Relaxed structures from a DFT study of C on O's site next to F on O's site in Ga2O3 (C2/m)

They can include metastable forms and reference structures, such as a clean host or a free molecule. Learned potentials proposed many of the starting structures, and made any amorphous part.

A periodic cell (CFGa68O100, charge -1), relaxed in r2SCAN:
170
Lattice="-3.3555 -4.5596 -11.2827 -1.3864 -12.1589 5.6413 -10.8701 6.0794 -5.6413" pbc="T T T"
Ga -13.529 -1.514 -15.261
Ga -13.522 1.512 -15.237
O -13.052 -4.556 -13.486
O -13.069 -1.523 -13.486
O -13.088 1.494 -13.471
Ga -10.188 -3.034 -12.94
Ga -10.185 0.001 -12.942
O -9.203 -4.556 -12.652
O -9.191 -1.517 -12.649
Ga -13.407 -6.074 -12.317
Ga -13.408 -3.044 -12.326
Ga -13.427 -0.016 -12.313
O -11.519 -6.069 -11.632
O -5.42 -4.569 -11.587
O -11.523 -3.037 -11.64
O -11.517 -0.025 -11.638
O -13.573 -7.597 -10.922
O -7.458 -6.087 -10.919
O -13.58 -4.56 -10.929
O -7.446 -3.037 -10.915
O -13.586 -1.529 -10.921
Ga -11.691 -10.632 -10.228
Ga -11.687 -7.586 -10.206
Ga -5.582 -6.091 -10.215
Ga -11.684 -4.57 -10.213
Ga -5.581 -3.044 -10.204
Ga -11.682 -1.524 -10.241
Ga -11.675 1.503 -10.247
O -9.767 -7.608 -9.917
O -3.658 -6.078 -9.916
O -9.765 -4.554 -9.917
O -9.768 -1.524 -9.903
O -9.754 1.507 -9.905
Ga -8.774 -9.12 -9.621
Ga -8.796 -6.082 -9.609
Ga -8.778 -3.042 -9.609
Ga -8.768 -0.01 -9.619
O -12.069 -12.145 -9.065
O -12.041 -9.121 -9.077
O -5.907 -7.618 -9.084
O -11.99 -6.076 -9.063
O -5.939 -4.575 -9.064
O -12.029 -3.033 -9.086
O -5.885 -1.514 -9.068
O -12.026 -0.003 -9.077
O -11.992 3.06 -9.12
O -8.292 -12.169 -7.855
O -8.278 -9.135 -7.856
O -8.276 -6.084 -7.854
O -8.275 -3.032 -7.848
O -8.293 0.003 -7.847
Ga -5.439 -10.653 -7.317
Ga -11.538 -9.121 -7.314
Ga -5.455 -7.622 -7.305
Ga -5.477 -4.587 -7.295
Ga -11.534 -3.036 -7.322
Ga -5.403 -1.512 -7.288
Ga -11.55 0.005 -7.306
Ga -11.574 3.044 -7.342
Ga -11.618 -6.08 -7.218
O -10.528 -7.619 -7.057
O -10.529 -4.541 -7.059
O -4.447 -12.173 -7.04
O -10.554 -10.654 -7.029
O -4.449 -9.133 -7.03
O -4.471 -6.101 -7.018
O -4.489 -3.077 -7.023
O -10.547 -1.507 -7.031
O -10.566 1.534 -7.029
O -10.555 4.545 -7.002
Ga -8.662 -13.682 -6.688
Ga -8.65 -10.648 -6.697
Ga -8.661 -7.605 -6.7
Ga -8.666 -4.563 -6.698
Ga -2.583 -3.061 -6.673
Ga -8.641 -1.517 -6.691
Ga -8.651 1.515 -6.68
O -6.769 -13.695 -6.018
O -6.768 -10.655 -6.008
O -12.894 -9.229 -6.042
O -6.787 -7.609 -6.003
O -6.798 -4.57 -5.986
O -6.758 -1.506 -5.996
O -6.758 1.517 -5.988
C -12.961 -6.082 -5.879
O -8.819 -12.174 -5.284
O -8.819 -9.149 -5.284
O -8.841 -6.085 -5.293
O -2.717 -4.614 -5.272
O -8.82 -3.015 -5.286
O -2.791 -1.707 -5.253
O -8.822 0.014 -5.286
O -8.829 3.042 -5.274
Ga -13.019 -7.666 -4.773
Ga -6.933 -12.163 -4.602
Ga -6.953 -9.123 -4.593
Ga -6.97 -6.077 -4.593
Ga -6.963 -3.039 -4.586
Ga -6.93 0.007 -4.594
Ga -6.958 3.049 -4.579
O -5.052 -15.232 -4.308
O -5.03 -12.165 -4.299
O -5.052 -9.104 -4.307
O -5.061 -6.079 -4.267
O -11.14 -1.507 -4.27
O -11.154 1.523 -4.276
O -11.118 -7.633 -4.174
O -11.117 -4.527 -4.183
O -5.086 -3.067 -4.231
O -5.033 0.003 -4.242
Ga -4.065 -13.703 -4.006
Ga -4.064 -10.627 -4.003
Ga -10.131 -9.142 -3.955
Ga -4.06 -7.594 -3.982
Ga -10.174 -6.079 -3.979
Ga -4.056 -4.565 -3.982
Ga -10.133 -3.017 -3.957
Ga -4.073 -1.548 -3.972
Ga -10.154 0.01 -3.978
O -7.275 -10.649 -3.431
O -7.325 -7.596 -3.443
O -7.34 -4.561 -3.429
O -7.309 -1.508 -3.434
O -7.307 1.523 -3.427
O -3.645 -13.753 -2.244
O -3.635 -10.57 -2.245
O -9.658 -9.134 -2.18
O -3.606 -7.576 -2.212
O -9.688 -6.077 -2.192
O -3.576 -4.55 -2.211
O -9.66 -3.016 -2.185
O -3.6 -1.521 -2.195
O -3.596 1.517 -2.195
Ga -6.798 -10.645 -1.651
Ga -6.857 -7.575 -1.671
Ga -6.843 -4.547 -1.665
Ga -6.842 -1.514 -1.661
O -5.789 -12.156 -1.361
O -5.875 -9.084 -1.386
O -5.852 -6.063 -1.381
O -11.937 -4.543 -1.376
O -5.848 -3.033 -1.376
Ga -3.837 -12.159 -1.089
Ga -3.934 -6.067 -1.052
Ga -3.942 -0.003 -1.05
Ga -3.967 -9.097 -1.045
Ga -10.029 -7.6 -1.048
Ga -10.022 -4.547 -1.048
Ga -3.935 -3.036 -1.045
O -2.022 -9.011 -0.411
O -2.024 -6.055 -0.371
O -2.029 -3.031 -0.377
O -8.17 -7.581 -0.343
O -8.162 -4.555 -0.346
O -4.088 -4.551 0.35
O -4.176 -10.45 0.382
O -4.096 -7.545 0.354
O -10.233 -6.075 0.366
Ga -2.149 -10.573 0.86
Ga -2.187 -7.587 1.023
Ga -2.191 -4.562 1.025
O -6.465 -9.085 1.415
O -6.424 -6.073 1.382
Ga -5.453 -10.608 1.667
Ga -5.425 -7.592 1.656
O -2.509 -9.141 2.153
O -2.541 -6.08 2.191
F -2.722 -12.164 2.514
Ga -2.096 -9.127 3.933
Ga -2.017 -12.156 4.209
